Relaxed structures: GaSb/In0.75Ga0.25As0.8125Sb0.1875 on GaSb(001)

Each layer is strained to the substrate's lattice, and an alloy is one quasirandom cell.

Bulk In0.75Ga0.25As0.8125Sb0.1875, strained in its (001) plane (13 As, 4 Ga, 12 In and 3 Sb atoms), relaxed in r2SCAN+rVV10:
32
Lattice="8.6394 0 0 0 8.6394 0 0 0 12.0159" pbc="T T T"
Ga 4.477 4.295 0.668
In 8.497 4.3 0.654
In 4.379 0.017 0.774
In 8.58 0.021 0.773
Sb 2.253 4.324 2.107
As 2.158 0.002 2.189
As 6.479 0.094 2.338
As 6.393 4.216 2.261
Ga 6.455 2.143 3.71
In 6.462 6.476 3.703
In 2.168 2.084 3.77
In 2.172 6.563 3.774
As 8.508 2.115 5.141
As 4.44 2.103 5.167
As 8.608 6.532 5.228
As 4.347 6.539 5.254
In 4.389 4.3 6.614
In 8.568 4.302 6.607
In 4.384 0.022 6.823
In 8.564 0.024 6.822
Sb 2.158 4.31 8.22
As 2.167 0.008 8.27
Sb 6.481 4.325 8.428
As 6.46 0.002 8.465
Ga 6.463 2.072 9.848
In 2.185 2.094 9.861
In 2.185 6.543 9.869
Ga 6.465 6.572 9.86
As 8.53 2.113 11.204
As 8.521 6.526 11.239
As 4.441 2.211 11.292
As 4.454 6.424 11.325

A superlattice of the two layers (20 As, 30 Ga, 18 In and 28 Sb atoms), relaxed in r2SCAN:
96
Lattice="8.6394 0 0 0 8.6394 0 0 0 36.3569" pbc="T T T"
Ga 4.359 0.024 0.745
Ga 8.595 0.023 0.699
Ga 4.333 4.307 0.742
Ga 8.621 4.306 0.72
Sb 2.148 0.028 2.21
Sb 2.152 4.3 2.237
Sb 6.489 0.005 2.29
Sb 6.483 4.323 2.274
Ga 2.154 6.491 3.735
Ga 2.155 2.156 3.779
Ga 6.484 2.169 3.798
Ga 6.483 6.479 3.797
Sb 0.005 2.162 5.318
Sb 4.316 2.161 5.311
Sb 0.013 6.481 5.303
Sb 4.305 6.482 5.296
Ga 0.006 4.324 6.837
Ga 4.316 4.324 6.837
Ga 0.005 8.638 6.835
Ga 4.318 8.638 6.833
Sb 2.16 0.001 8.363
Sb 2.158 4.321 8.368
Sb 6.484 4.323 8.365
Sb 6.482 8.638 8.359
Ga 2.157 2.159 9.892
Ga 6.487 2.156 9.897
Ga 2.157 6.482 9.889
Ga 6.487 6.485 9.895
Sb 0.009 2.15 11.436
Sb 4.317 2.159 11.413
Sb 0.007 6.489 11.428
Sb 4.318 6.479 11.405
Ga 0.005 4.324 12.947
Ga 4.321 4.323 12.933
Ga 4.307 8.634 12.932
Ga 0.016 8.634 12.987
Sb 2.169 4.331 14.471
Sb 6.477 4.321 14.458
Sb 2.191 8.626 14.525
Sb 6.454 8.633 14.46
Ga 2.19 2.186 16.014
Ga 6.459 2.154 15.975
Ga 6.459 6.479 15.991
Ga 2.19 6.449 16.067
Sb 8.628 2.146 17.454
Sb 8.608 6.488 17.507
Sb 4.344 2.229 17.553
Sb 4.368 6.395 17.605
In 8.621 0.025 19.249
Ga 4.444 4.284 19.205
In 8.514 4.29 19.201
In 4.335 0.018 19.252
As 2.156 0.001 20.731
Sb 2.249 4.318 20.675
As 6.478 0.1 20.784
As 6.384 4.21 20.767
Ga 6.452 2.129 22.214
In 6.458 6.492 22.196
In 2.164 2.075 22.32
In 2.167 6.564 22.321
As 4.448 2.095 23.692
As 8.494 2.107 23.667
As 8.59 6.532 23.749
As 4.358 6.541 23.775
In 4.399 4.298 25.139
In 8.554 4.299 25.131
In 8.559 0.019 25.349
In 4.389 0.019 25.353
Sb 2.155 4.308 26.74
As 2.165 0.005 26.792
As 6.462 0 26.995
Sb 6.48 4.323 26.969
In 2.183 2.089 28.389
Ga 6.466 2.064 28.384
In 2.182 6.544 28.395
Ga 6.466 6.578 28.397
As 8.53 2.103 29.743
As 4.442 2.197 29.823
As 8.519 6.537 29.776
As 4.454 6.436 29.855
Ga 4.484 4.295 31.19
In 8.49 4.302 31.19
In 4.386 0.016 31.349
In 8.571 0.021 31.351
Sb 2.259 4.324 32.61
As 2.159 0.002 32.765
As 6.387 4.223 32.792
As 6.476 0.098 32.945
In 2.172 2.118 34.303
Ga 6.45 2.188 34.285
In 6.455 6.447 34.28
In 2.176 6.53 34.307
As 4.415 2.164 35.749
As 8.532 2.182 35.704
As 4.325 6.487 35.835
As 8.627 6.47 35.79
